Relaxed point defects in Ag2O3 (Fdd2)

Each is one defect in a periodic cell, named by the atoms that it adds and removes. Nearby atoms may have rearranged, and its site needn't be the most stable one. Unless it was free, the lattice is the bulk crystal's, which may come from another functional.

One O vacancy (Ag32O47, charge +2), loosely relaxed in r2SCAN:
79
Lattice="0 -10.4968 0 6.4519 -5.2484 -7.3882 6.4519 -5.2484 7.3882" pbc="T T T"
O 6.416 -10.471 -6.77
O 5.378 -8.027 -5.997
O 7.457 -12.832 -5.845
Ag 5.795 -11.816 -5.484
Ag 7.051 -9.08 -5.548
O 6.513 -15.702 -4.961
O 5.358 -13.266 -4.097
O 7.511 -7.664 -4.143
Ag 7.033 -14.315 -3.667
Ag 5.866 -6.595 -3.704
O 8.608 -15.547 -3.227
O 4.296 -5.397 -3.23
O 6.325 -10.475 -3.02
Ag 10.258 -14.513 -2.775
Ag 3.821 -9.214 -2.778
Ag 2.638 -6.465 -2.812
Ag 9.048 -11.72 -2.727
O 5.367 -7.994 -2.263
O 7.446 -12.89 -2.243
O 9.66 -7.895 -2.167
O 3.431 -13.079 -2.091
Ag 7.019 -9.084 -1.825
Ag 5.759 -11.861 -1.749
O 10.74 -15.954 -1.401
O 2.162 -5.083 -1.387
O 4.09 -10.612 -1.281
O 8.586 -10.302 -1.342
Ag 2.319 -11.732 -1.243
O 6.43 -5.257 -1.223
Ag 9.079 -16.983 -0.934
Ag 10.274 -9.278 -0.92
Ag 3.823 -4.033 -0.862
O 11.85 -18.618 -0.464
O 1.022 -2.564 -0.47
O 9.718 -13.084 -0.368
O 7.517 -7.681 -0.425
O 5.379 -13.322 -0.35
O 2.888 -8.14 -0.211
Ag 7.062 -14.356 -0.001
Ag 12.371 -11.862 0.024
Ag 0.803 -8.861 0.031
Ag 5.854 -6.648 0.029
O 8.635 -15.545 0.443
O 10.801 -10.659 0.476
O 4.247 -5.506 0.48
O 6.435 -10.516 0.601
Ag 3.927 -9.463 0.815
Ag 10.281 -14.482 0.882
Ag 9.116 -11.72 0.905
Ag 2.599 -6.506 0.99
O 7.563 -12.947 1.389
O 5.386 -8.044 1.44
O 9.694 -18.356 1.491
O 3.215 -2.652 1.548
Ag 7.058 -9.114 1.839
Ag 5.898 -11.932 1.858
O 10.69 -15.879 2.312
O 4.34 -10.752 2.326
O 8.633 -10.31 2.303
O 2.167 -5.057 2.34
O 6.445 -5.274 2.434
Ag 9.056 -16.964 2.714
Ag 2.646 -11.739 2.783
Ag 10.279 -9.238 2.758
Ag 3.832 -4.029 2.799
O 7.529 -7.701 3.25
O 5.404 -13.33 3.261
O 9.72 -13.092 3.324
O 3.185 -7.854 3.4
Ag 7.059 -14.372 3.669
Ag 5.838 -6.672 3.673
O 8.634 -15.538 4.118
O 6.426 -10.552 4.247
O 4.296 -5.452 4.209
O 7.531 -12.944 5.056
O 5.381 -8.081 5.084
Ag 5.837 -11.936 5.503
Ag 7.001 -9.189 5.521
O 7.072 -15.768 6.348

One Ag vacancy (Ag31O48, charge -1), loosely relaxed in r2SCAN:
79
Lattice="0 -10.4968 0 6.4519 -5.2484 -7.3882 6.4519 -5.2484 7.3882" pbc="T T T"
O 6.456 -10.452 -6.807
O 5.418 -7.995 -6.044
O 7.526 -12.852 -5.866
Ag 7.066 -9.059 -5.568
Ag 5.889 -11.851 -5.541
O 6.459 -5.282 -4.967
O 5.413 -13.301 -4.17
O 7.512 -7.684 -4.12
Ag 7.084 -14.355 -3.772
Ag 5.846 -6.629 -3.692
O 8.627 -15.57 -3.217
O 4.285 -5.408 -3.217
O 6.41 -10.493 -3.138
Ag 9.061 -11.751 -2.772
Ag 3.812 -9.264 -2.772
Ag 2.626 -6.467 -2.768
Ag 10.305 -14.539 -2.736
O 7.508 -12.965 -2.331
O 5.358 -8.034 -2.291
O 3.213 -2.627 -2.18
O 9.779 -18.383 -2.142
Ag 5.851 -11.901 -1.89
Ag 7 -9.114 -1.869
O 4.337 -10.664 -1.376
O 8.508 -10.349 -1.384
O 10.76 -15.998 -1.343
O 6.454 -5.27 -1.267
O 2.162 -5.051 -1.346
Ag 9.08 -17.011 -0.917
Ag 2.699 -11.712 -0.884
Ag 10.2 -9.367 -0.902
Ag 3.831 -4.014 -0.93
O 12.099 -19.268 -0.576
O 5.401 -13.303 -0.468
O 7.495 -7.717 -0.456
O 1.045 -2.273 -0.462
O 9.65 -13.086 -0.333
O 3.229 -7.866 -0.295
Ag 7.049 -14.369 -0.026
Ag 5.83 -6.651 -0.009
Ag 12.34 -11.638 0.091
O 8.626 -15.556 0.46
O 2.231 -10.405 0.506
O 4.28 -5.434 0.474
O 10.648 -10.669 0.599
O 6.452 -10.515 0.614
Ag 10.298 -14.486 0.879
Ag 3.794 -9.289 0.936
Ag 9.031 -11.759 0.979
Ag 2.604 -6.483 0.96
O 7.483 -12.978 1.412
O 5.374 -8.056 1.409
O 9.724 -18.363 1.469
O 3.229 -2.641 1.537
Ag 5.837 -11.903 1.855
Ag 7.029 -9.111 1.856
O 10.729 -15.914 2.279
O 2.149 -5.04 2.35
O 4.303 -10.685 2.355
O 8.59 -10.311 2.369
O 6.434 -5.269 2.44
Ag 9.082 -16.981 2.73
Ag 2.63 -11.732 2.774
Ag 10.284 -9.248 2.758
Ag 3.826 -4.023 2.793
O 7.515 -7.697 3.241
O 5.397 -13.317 3.268
O 9.671 -13.113 3.366
O 3.27 -7.898 3.406
Ag 7.069 -14.374 3.673
Ag 5.844 -6.659 3.693
O 8.613 -15.594 4.164
O 4.291 -5.444 4.212
O 6.462 -10.48 4.398
O 7.544 -12.958 5.057
O 5.394 -8.03 5.15
Ag 5.857 -11.999 5.531
Ag 7.057 -9.058 5.607
O 6.329 -15.151 6.348

One Ag vacancy (Ag31O48, charge -2, atomic moments summing to 0.9 μB), loosely relaxed in r2SCAN:
79
Lattice="0 -10.4968 0 6.4519 -5.2484 -7.3882 6.4519 -5.2484 7.3882" pbc="T T T"
O 6.477 -10.479 -6.82
O 5.423 -8.026 -6.037
O 7.527 -12.879 -5.878
Ag 5.889 -11.871 -5.559
Ag 7.062 -9.085 -5.565
O 6.461 -5.288 -4.981
O 5.413 -13.309 -4.179
O 7.506 -7.696 -4.123
Ag 7.082 -14.363 -3.778
Ag 5.845 -6.633 -3.703
O 8.628 -15.57 -3.223
O 4.291 -5.41 -3.229
O 6.418 -10.491 -3.145
Ag 9.065 -11.748 -2.772
Ag 3.814 -9.264 -2.768
Ag 2.629 -6.476 -2.777
Ag 10.304 -14.531 -2.727
O 7.509 -12.967 -2.341
O 5.361 -8.031 -2.293
O 9.748 -18.365 -2.15
O 3.243 -13.124 -2.195
Ag 5.852 -11.9 -1.898
Ag 7.004 -9.11 -1.873
O 4.346 -10.656 -1.374
O 8.509 -10.347 -1.385
O 2.175 -5.056 -1.356
O 10.735 -15.969 -1.32
O 6.447 -5.268 -1.269
Ag 9.068 -16.996 -0.914
Ag 2.713 -11.725 -0.886
Ag 10.192 -9.338 -0.898
Ag 3.837 -4.017 -0.938
O 12.095 -19.225 -0.575
O 5.402 -13.297 -0.468
O 7.49 -7.718 -0.455
O 1.065 -2.279 -0.478
O 9.644 -13.093 -0.328
O 3.212 -7.888 -0.306
Ag 7.043 -14.37 -0.019
Ag 5.829 -6.65 -0.008
Ag 12.364 -11.615 0.107
O 8.612 -15.555 0.475
O 2.231 -10.42 0.509
O 4.278 -5.438 0.47
O 10.627 -10.659 0.58
O 6.439 -10.514 0.622
Ag 10.29 -14.489 0.894
Ag 3.787 -9.296 0.939
Ag 2.599 -6.495 0.949
Ag 9.024 -11.751 0.974
O 7.478 -12.979 1.418
O 5.37 -8.052 1.411
O 9.712 -18.366 1.47
O 3.239 -2.646 1.537
Ag 5.839 -11.901 1.871
Ag 7.02 -9.112 1.865
O 10.729 -15.924 2.281
O 2.164 -5.049 2.346
O 4.299 -10.69 2.367
O 8.583 -10.309 2.369
O 6.431 -5.27 2.449
Ag 9.079 -16.982 2.735
Ag 2.629 -11.74 2.776
Ag 10.281 -9.253 2.754
Ag 3.836 -4.028 2.794
O 7.51 -7.698 3.249
O 5.401 -13.316 3.282
O 9.676 -13.124 3.36
O 3.285 -7.889 3.402
Ag 7.073 -14.374 3.684
Ag 5.843 -6.657 3.707
O 8.613 -15.601 4.176
O 4.295 -5.438 4.227
O 6.46 -10.462 4.373
O 7.557 -12.957 5.054
O 5.393 -8.024 5.162
Ag 5.859 -11.99 5.556
Ag 7.069 -9.056 5.594
O 6.322 -15.081 6.355

One interstitial Ag atom (Ag33O48, charge +3), relaxed in r2SCAN:
81
Lattice="0 -10.4968 0 6.4519 -5.2484 -7.3882 6.4519 -5.2484 7.3882" pbc="T T T"
O 6.385 -10.405 -6.806
O 7.453 -12.926 -6.055
O 5.431 -7.976 -6.007
Ag 5.805 -11.846 -5.613
Ag 7.077 -9.102 -5.526
O 6.43 -5.372 -5.095
Ag 4.928 -6.592 -4.59
O 5.337 -13.256 -4.226
O 7.777 -7.835 -4.126
Ag 6.956 -14.375 -3.871
O 8.501 -15.639 -3.344
O 4.208 -5.285 -3.261
O 6.462 -10.491 -3.058
Ag 10.215 -14.572 -2.777
Ag 9.038 -11.797 -2.841
Ag 3.936 -9.218 -2.75
Ag 2.569 -6.405 -2.755
Ag 6.991 -6.589 -2.732
O 7.454 -13.014 -2.414
O 3.256 -13.14 -2.191
O 5.536 -8.054 -2.106
O 9.642 -7.858 -2.118
Ag 5.832 -11.938 -1.91
Ag 7.077 -9.237 -1.676
O 4.307 -10.683 -1.39
O 8.663 -10.416 -1.375
O 10.727 -15.933 -1.343
O 6.306 -5.324 -1.278
O 2.109 -5.046 -1.345
Ag 2.631 -11.726 -0.985
Ag 10.294 -9.294 -0.976
Ag 3.813 -4.033 -0.924
Ag 9.146 -17.033 -0.767
O 11.827 -18.556 -0.486
O 5.407 -13.347 -0.501
O 1.062 -2.425 -0.515
O 9.66 -13.138 -0.366
O 3.183 -7.881 -0.371
O 7.524 -7.73 -0.292
Ag 7.074 -14.375 -0.071
Ag 12.316 -11.863 -0.143
Ag 0.597 -9.098 -0.088
Ag 5.818 -6.672 0.104
O 10.747 -10.698 0.397
O 2.157 -10.308 0.405
O 8.618 -15.546 0.52
O 4.25 -5.452 0.501
O 6.445 -10.47 0.59
Ag 9.023 -11.704 0.812
Ag 10.269 -14.482 0.921
Ag 3.809 -9.254 0.876
Ag 2.583 -6.5 0.888
O 7.502 -12.96 1.341
O 3.355 -13.164 1.423
O 9.638 -18.244 1.477
O 5.336 -8.041 1.481
Ag 5.849 -11.898 1.798
Ag 7.013 -9.092 1.872
O 10.735 -15.864 2.334
O 4.297 -10.658 2.258
O 8.588 -10.282 2.261
O 2.151 -5.096 2.292
O 6.482 -15.744 2.47
Ag 2.707 -11.775 2.625
Ag 10.163 -9.128 2.741
Ag 3.845 -4.057 2.725
Ag 9.056 -16.898 2.779
O 5.389 -13.318 3.225
O 9.814 -13.023 3.349
O 3.145 -7.979 3.328
O 7.513 -7.667 3.272
Ag 7.066 -14.325 3.688
Ag 5.836 -6.639 3.692
O 4.242 -5.473 4.138
O 8.674 -15.463 4.183
O 6.417 -10.49 4.265
O 7.508 -12.9 5.08
O 5.328 -8.078 5.06
Ag 5.823 -11.884 5.508
Ag 7.012 -9.097 5.501
O 6.464 -15.72 6.012

One interstitial Ag atom (Ag33O48, charge +1), relaxed in r2SCAN:
81
Lattice="0 -10.4968 0 6.4519 -5.2484 -7.3882 6.4519 -5.2484 7.3882" pbc="T T T"
O 6.491 -10.517 -6.814
O 7.495 -12.955 -5.963
Ag 5.847 -11.871 -5.554
Ag 7.087 -9.109 -5.574
Ag 4.477 -6.622 -5.052
O 6.501 -5.328 -4.78
O 5.393 -13.267 -4.13
O 7.605 -7.757 -4.106
Ag 7.087 -14.31 -3.699
O 8.638 -15.557 -3.206
Ag 6.168 -6.572 -3.23
O 6.427 -10.468 -3.069
O 4.228 -5.372 -3.148
Ag 10.293 -14.504 -2.793
Ag 9.098 -11.721 -2.828
Ag 3.844 -9.277 -2.682
Ag 2.586 -6.47 -2.671
O 7.529 -12.899 -2.319
O 9.689 -18.31 -2.213
O 3.259 -13.134 -2.161
O 5.419 -8.083 -2.062
Ag 5.853 -11.896 -1.859
Ag 7.068 -9.145 -1.767
O 10.74 -15.912 -1.382
O 8.669 -10.301 -1.432
O 4.316 -10.698 -1.317
O 2.144 -5.06 -1.302
O 6.437 -5.325 -1.249
Ag 10.314 -9.221 -1.009
Ag 9.08 -16.975 -0.925
Ag 2.654 -11.738 -0.924
Ag 3.827 -4.025 -0.894
O 5.397 -13.324 -0.458
O 9.62 -13.191 -0.485
O 1.091 -2.44 -0.519
O 11.85 -18.53 -0.445
O 7.546 -7.711 -0.381
O 3.189 -7.886 -0.302
Ag 12.328 -11.892 -0.231
Ag 7.031 -14.388 -0.031
Ag 0.617 -9.093 -0.023
Ag 5.856 -6.667 0.066
O 10.732 -10.727 0.264
O 8.587 -15.583 0.477
O 2.161 -10.325 0.481
O 4.283 -5.451 0.511
Ag 8.925 -11.698 0.632
O 6.479 -10.497 0.582
Ag 10.257 -14.544 0.807
Ag 3.818 -9.268 0.941
Ag 2.617 -6.496 0.953
O 11.879 -13.363 1.154
O 7.495 -12.952 1.331
O 9.716 -18.31 1.507
O 3.246 -13.12 1.514
O 5.379 -8.065 1.457
Ag 5.852 -11.893 1.821
Ag 7.06 -9.105 1.844
O 8.639 -10.294 2.216
O 10.748 -15.87 2.282
O 4.308 -10.676 2.328
O 2.18 -5.068 2.346
O 6.505 -15.728 2.426
Ag 9.099 -16.934 2.755
Ag 2.663 -11.742 2.783
Ag 10.233 -9.176 2.812
Ag 3.853 -4.017 2.755
O 5.415 -13.305 3.238
O 7.551 -7.681 3.236
O 3.229 -7.884 3.331
O 9.597 -13.158 3.475
Ag 5.882 -6.634 3.648
Ag 7.081 -14.343 3.692
O 4.319 -5.44 4.136
O 8.642 -15.559 4.192
O 6.482 -10.517 4.268
O 5.421 -8.061 5.033
O 7.495 -12.942 5.145
Ag 5.847 -11.873 5.538
Ag 7.076 -9.112 5.492
O 6.521 -15.68 6.034

One interstitial Ag atom (Ag33O48, charge +2, atomic moments summing to 0.9 μB), relaxed in r2SCAN:
81
Lattice="0 -10.4968 0 6.4519 -5.2484 -7.3882 6.4519 -5.2484 7.3882" pbc="T T T"
O 6.377 -10.42 -6.819
O 7.451 -12.93 -6.051
O 5.434 -7.98 -6.012
Ag 5.806 -11.849 -5.609
Ag 7.089 -9.107 -5.546
O 6.421 -5.346 -5.118
Ag 4.944 -6.595 -4.586
O 5.346 -13.258 -4.215
O 7.76 -7.828 -4.164
Ag 6.975 -14.378 -3.87
O 8.538 -15.622 -3.359
O 4.217 -5.285 -3.254
O 6.464 -10.511 -3.068
Ag 10.22 -14.559 -2.804
Ag 9.041 -11.79 -2.836
Ag 3.916 -9.234 -2.73
Ag 6.956 -6.577 -2.726
Ag 2.577 -6.408 -2.749
O 7.465 -13.017 -2.404
O 3.256 -13.143 -2.187
O 5.486 -8.108 -2.096
O 9.637 -7.861 -2.134
Ag 5.834 -11.945 -1.904
Ag 7.065 -9.236 -1.696
O 10.717 -15.932 -1.366
O 4.303 -10.699 -1.374
O 8.66 -10.407 -1.375
O 2.109 -5.049 -1.341
O 6.312 -5.292 -1.226
Ag 2.628 -11.733 -0.978
Ag 10.289 -9.287 -0.979
Ag 3.811 -4.032 -0.913
Ag 9.131 -17.028 -0.792
O 11.825 -18.554 -0.491
O 5.399 -13.338 -0.48
O 1.057 -2.429 -0.511
O 9.664 -13.132 -0.366
O 3.186 -7.872 -0.362
O 7.516 -7.731 -0.305
Ag 12.313 -11.862 -0.14
Ag 0.593 -9.1 -0.083
Ag 7.063 -14.364 -0.034
Ag 5.814 -6.67 0.106
O 10.747 -10.691 0.395
O 2.155 -10.306 0.406
O 8.62 -15.547 0.513
O 4.247 -5.452 0.51
O 6.458 -10.471 0.586
Ag 9.032 -11.7 0.82
Ag 10.272 -14.486 0.914
Ag 3.809 -9.255 0.878
Ag 2.584 -6.504 0.9
O 3.356 -13.173 1.418
O 7.516 -12.944 1.363
O 9.643 -18.253 1.472
O 5.338 -8.052 1.479
Ag 5.855 -11.89 1.802
Ag 7.018 -9.093 1.868
O 10.734 -15.866 2.33
O 4.3 -10.664 2.251
O 8.597 -10.278 2.268
O 2.155 -5.097 2.298
O 6.47 -15.742 2.461
Ag 2.702 -11.784 2.623
Ag 10.175 -9.129 2.744
Ag 3.847 -4.055 2.728
Ag 9.056 -16.904 2.77
O 5.391 -13.313 3.225
O 3.152 -7.949 3.312
O 7.511 -7.667 3.266
O 9.825 -13.026 3.363
Ag 7.065 -14.328 3.683
Ag 5.835 -6.638 3.69
O 4.247 -5.468 4.145
O 8.662 -15.479 4.173
O 6.42 -10.489 4.262
O 7.51 -12.903 5.08
O 5.336 -8.072 5.06
Ag 5.822 -11.882 5.504
Ag 7.013 -9.099 5.503
O 6.471 -15.724 6.014

O in place of one Ag atom (Ag31O49, charge -1), loosely relaxed in r2SCAN:
80
Lattice="0 -10.4968 0 6.4519 -5.2484 -7.3882 6.4519 -5.2484 7.3882" pbc="T T T"
O 6.476 -10.476 -6.788
O 5.4 -8.04 -5.987
O 7.551 -12.844 -5.786
Ag 5.89 -11.864 -5.518
Ag 7.065 -9.087 -5.536
O 6.452 -5.289 -4.954
O 5.402 -13.317 -4.151
O 7.516 -7.692 -4.109
Ag 7.076 -14.368 -3.754
Ag 5.851 -6.641 -3.684
O 8.635 -15.57 -3.216
O 4.293 -5.42 -3.217
O 6.437 -10.497 -3.122
Ag 9.075 -11.751 -2.777
Ag 3.813 -9.27 -2.761
Ag 2.634 -6.473 -2.781
Ag 10.306 -14.529 -2.742
O 7.518 -12.966 -2.325
O 5.368 -8.052 -2.277
O 9.676 -7.911 -2.16
O 3.216 -2.633 -2.192
Ag 5.853 -11.905 -1.887
Ag 7.019 -9.116 -1.855
O 4.325 -10.678 -1.376
O 8.556 -10.351 -1.371
O 2.162 -5.064 -1.369
O 10.752 -15.974 -1.342
O 6.449 -5.269 -1.27
Ag 9.069 -17.003 -0.926
Ag 2.689 -11.741 -0.877
Ag 10.195 -9.312 -0.892
Ag 3.829 -4.021 -0.943
O 11.893 -18.719 -0.502
O 5.398 -13.308 -0.469
O 7.497 -7.711 -0.445
O 1.055 -2.371 -0.44
O 9.668 -13.113 -0.327
O 3.192 -7.889 -0.291
Ag 7.049 -14.37 -0.029
Ag 5.83 -6.648 -0.008
Ag 12.314 -11.792 0.071
O 8.618 -15.569 0.459
O 10.679 -10.676 0.518
O 2.239 -10.439 0.526
O 4.278 -5.439 0.461
O 6.449 -10.508 0.595
Ag 10.281 -14.509 0.909
Ag 9.048 -11.752 0.947
Ag 3.789 -9.299 0.94
Ag 2.605 -6.489 0.969
O 7.497 -12.969 1.397
O 5.373 -8.054 1.406
O 9.691 -18.372 1.495
O 3.237 -2.638 1.538
Ag 5.849 -11.896 1.846
Ag 7.031 -9.109 1.842
O 10.718 -15.928 2.301
O 8.6 -10.315 2.335
O 4.31 -10.693 2.358
O 6.442 -5.262 2.438
O 2.17 -5.041 2.362
Ag 9.073 -16.984 2.753
Ag 2.635 -11.736 2.778
Ag 10.282 -9.262 2.76
Ag 3.839 -4.021 2.787
O 7.508 -7.701 3.243
O 5.401 -13.305 3.259
O 9.684 -13.124 3.368
O 3.278 -7.894 3.394
Ag 7.069 -14.356 3.664
Ag 5.846 -6.655 3.685
O 8.609 -15.583 4.171
O 4.298 -5.441 4.207
O 6.449 -10.471 4.331
O 7.536 -12.925 5.039
O 5.4 -8.028 5.14
Ag 5.881 -11.918 5.531
Ag 7.061 -9.077 5.573
O 6.413 -15.49 6.264
O 6.6 -14.402 7.042

Ag in place of one O atom (Ag33O47, charge +1), loosely relaxed in r2SCAN:
80
Lattice="0 -10.4968 0 6.4519 -5.2484 -7.3882 6.4519 -5.2484 7.3882" pbc="T T T"
O 6.452 -10.505 -6.753
O 5.412 -8.021 -6.057
O 7.484 -12.986 -6.039
Ag 6.052 -5.034 -5.574
Ag 5.854 -11.91 -5.525
Ag 7.038 -9.085 -5.529
O 5.409 -13.345 -4.104
O 7.476 -7.631 -4.137
Ag 7.063 -14.41 -3.526
Ag 5.85 -6.57 -3.532
O 8.631 -15.63 -3.135
O 4.262 -5.361 -3.079
O 6.455 -10.501 -3.031
Ag 10.266 -14.517 -2.76
Ag 9.067 -11.727 -2.734
Ag 3.844 -9.266 -2.741
Ag 2.637 -6.489 -2.727
O 3.265 -13.147 -2.173
O 9.642 -7.852 -2.182
O 7.538 -12.879 -2.122
O 5.382 -8.117 -2.137
Ag 5.85 -11.877 -1.776
Ag 7.058 -9.12 -1.779
O 10.751 -15.925 -1.366
O 4.263 -10.692 -1.342
O 8.647 -10.297 -1.339
O 2.144 -5.079 -1.345
O 6.455 -15.746 -1.206
Ag 2.621 -11.758 -0.952
Ag 10.297 -9.239 -0.972
Ag 9.078 -16.972 -0.902
Ag 3.821 -4.025 -0.885
O 11.859 -18.537 -0.522
O 1.075 -2.491 -0.522
O 5.386 -13.312 -0.382
O 7.517 -7.683 -0.389
O 9.684 -13.119 -0.307
O 3.197 -7.873 -0.313
Ag 12.284 -11.981 -0.23
Ag 0.68 -9.049 -0.234
Ag 7.063 -14.354 0.039
Ag 5.839 -6.64 0.036
O 10.785 -10.707 0.392
O 2.125 -10.322 0.439
O 8.636 -15.559 0.507
O 4.264 -5.441 0.516
O 6.448 -10.495 0.605
Ag 10.3 -14.508 0.931
Ag 9.09 -11.723 0.938
Ag 3.803 -9.274 0.924
Ag 2.596 -6.491 0.945
O 7.531 -12.926 1.439
O 5.361 -8.066 1.429
O 3.177 -2.625 1.526
O 9.691 -18.379 1.562
Ag 5.847 -11.888 1.848
Ag 7.04 -9.101 1.849
O 10.764 -15.925 2.341
O 4.272 -10.69 2.318
O 8.601 -10.31 2.345
O 2.131 -5.066 2.35
O 6.449 -5.245 2.407
Ag 9.082 -16.956 2.763
Ag 2.628 -11.736 2.794
Ag 3.802 -4.018 2.763
Ag 10.188 -9.217 2.901
O 5.377 -13.314 3.236
O 7.511 -7.67 3.239
O 9.764 -13.088 3.406
O 3.145 -7.892 3.398
Ag 7.057 -14.353 3.649
Ag 5.835 -6.633 3.651
O 8.632 -15.533 4.138
O 4.267 -5.444 4.14
O 6.444 -10.505 4.223
O 5.393 -8.068 5.046
O 7.507 -12.937 5.057
Ag 5.839 -11.874 5.48
Ag 7.063 -9.133 5.471
O 6.48 -15.767 5.971

Ag in place of one O atom (Ag33O47, charge +3), loosely relaxed in r2SCAN:
80
Lattice="0 -10.4968 0 6.4519 -5.2484 -7.3882 6.4519 -5.2484 7.3882" pbc="T T T"
O 6.503 -10.561 -6.729
O 5.415 -8.101 -5.986
O 7.503 -12.986 -5.861
Ag 5.843 -11.899 -5.46
Ag 7.068 -9.142 -5.5
O 6.279 -5.164 -4.808
O 7.486 -7.714 -4.076
O 5.329 -13.25 -4.02
Ag 5.82 -6.671 -3.629
Ag 6.958 -14.307 -3.519
O 8.592 -15.536 -3.205
O 4.278 -5.43 -3.182
O 6.375 -10.492 -2.992
Ag 2.638 -6.481 -2.854
Ag 10.233 -14.461 -2.811
Ag 3.819 -9.27 -2.819
Ag 9.071 -11.704 -2.693
O 3.395 -13.187 -2.163
O 7.471 -12.879 -2.163
O 5.357 -8.07 -2.227
O 9.666 -7.863 -2.19
Ag 7.048 -9.1 -1.792
Ag 5.757 -11.864 -1.737
O 10.712 -15.87 -1.443
O 4.072 -10.672 -1.358
O 2.134 -5.126 -1.43
Ag 2.346 -11.83 -1.261
O 8.65 -10.279 -1.303
O 6.42 -5.234 -1.226
Ag 10.351 -9.242 -0.952
Ag 9.078 -16.956 -0.941
Ag 3.805 -4.069 -0.871
O 0.827 -10.524 -0.731
O 11.878 -18.432 -0.595
Ag 0.981 -8.077 -0.494
O 1.016 -2.645 -0.512
O 5.348 -13.33 -0.352
O 9.834 -13.083 -0.358
O 7.533 -7.662 -0.421
O 3.011 -7.913 -0.322
Ag 12.36 -11.944 -0.06
Ag 7.058 -14.342 0
Ag 5.865 -6.628 0.033
O 8.64 -15.531 0.441
O 10.866 -10.661 0.427
O 6.378 -10.49 0.549
O 4.271 -5.461 0.537
Ag 3.933 -9.411 0.737
Ag 10.314 -14.515 0.895
Ag 9.164 -11.714 0.876
Ag 2.67 -6.501 1.105
Ag 1.486 -10.185 1.289
O 7.576 -12.911 1.356
O 5.413 -8.045 1.411
O 9.758 -18.398 1.473
O 3.18 -2.707 1.61
Ag 5.873 -11.923 1.796
Ag 7.074 -9.124 1.798
O 10.733 -15.929 2.305
O 4.28 -10.771 2.28
O 8.65 -10.324 2.262
O 6.451 -5.329 2.343
O 2.179 -5.104 2.466
Ag 9.091 -17.008 2.683
Ag 10.289 -9.269 2.771
Ag 3.85 -4.066 2.835
Ag 2.687 -11.84 2.923
O 5.431 -13.357 3.19
O 7.552 -7.726 3.203
O 9.743 -13.113 3.302
O 3.155 -7.804 3.376
Ag 7.073 -14.429 3.556
Ag 5.86 -6.695 3.623
O 8.622 -15.589 4.072
O 6.413 -10.481 4.07
O 4.348 -5.469 4.23
O 7.461 -12.93 4.89
O 5.391 -8.073 5.033
Ag 5.71 -11.831 5.288
Ag 7.008 -9.204 5.434

Ag in place of one O atom (Ag33O47, charge +5), relaxed in r2SCAN:
80
Lattice="0 -10.4968 0 6.4519 -5.2484 -7.3882 6.4519 -5.2484 7.3882" pbc="T T T"
O 6.49 -10.593 -6.748
O 7.503 -13.007 -5.867
O 5.408 -8.156 -5.926
Ag 5.83 -11.927 -5.48
Ag 7.055 -9.21 -5.487
O 6.357 -5.173 -4.845
Ag 9.096 -17.249 -4.357
O 5.307 -13.271 -4.035
O 7.428 -7.824 -4.019
Ag 5.801 -6.679 -3.665
Ag 6.92 -14.329 -3.49
O 8.575 -15.545 -3.235
O 4.268 -5.431 -3.224
O 6.359 -10.514 -2.996
Ag 3.794 -9.268 -2.884
Ag 2.619 -6.48 -2.872
Ag 10.228 -14.489 -2.809
Ag 9.054 -11.727 -2.679
O 5.32 -8.07 -2.267
O 7.448 -12.9 -2.154
O 9.66 -7.878 -2.155
O 3.362 -13.116 -2.139
Ag 5.746 -11.893 -1.753
Ag 7.052 -9.089 -1.833
O 10.709 -15.887 -1.426
O 2.129 -5.125 -1.444
O 4.052 -10.644 -1.345
O 8.624 -10.291 -1.29
O 6.41 -15.693 -1.243
Ag 2.337 -11.817 -1.13
Ag 9.071 -16.955 -0.925
Ag 10.336 -9.261 -0.923
Ag 3.781 -4.06 -0.894
O 11.885 -18.469 -0.594
Ag 0.969 -8.184 -0.501
O 0.989 -2.642 -0.468
O 5.32 -13.32 -0.357
O 7.513 -7.649 -0.436
O 9.869 -13.047 -0.31
O 0.999 -10.54 -0.324
O 2.997 -8.011 -0.313
Ag 7.037 -14.32 0.005
Ag 12.34 -11.93 0.022
Ag 5.875 -6.575 0.031
Ag 4.485 -9.344 0.175
O 8.62 -15.512 0.44
O 10.837 -10.656 0.493
O 6.179 -10.429 0.547
O 4.244 -5.466 0.502
Ag 10.302 -14.524 0.91
Ag 9.115 -11.702 0.902
Ag 2.67 -6.558 1.078
O 7.498 -12.869 1.353
O 5.352 -8.004 1.398
O 9.708 -7.907 1.467
Ag 1.841 -10.005 1.57
O 3.132 -2.792 1.631
Ag 5.737 -11.939 1.816
Ag 7.035 -9.099 1.842
O 10.713 -15.957 2.294
O 8.596 -10.31 2.277
O 4.136 -10.88 2.388
O 6.411 -5.356 2.36
O 2.169 -5.184 2.45
Ag 9.067 -17.021 2.691
Ag 10.274 -9.277 2.742
Ag 3.84 -4.147 2.825
O 5.395 -13.391 3.19
O 7.536 -7.741 3.236
O 9.684 -13.115 3.257
O 3.133 -7.832 3.395
Ag 7.055 -14.434 3.535
Ag 5.84 -6.716 3.659
O 8.592 -15.601 4.078
O 6.385 -10.478 4.099
O 4.338 -5.501 4.264
O 7.448 -12.94 4.881
O 5.365 -8.082 5.073
Ag 5.707 -11.848 5.308
Ag 6.985 -9.204 5.467
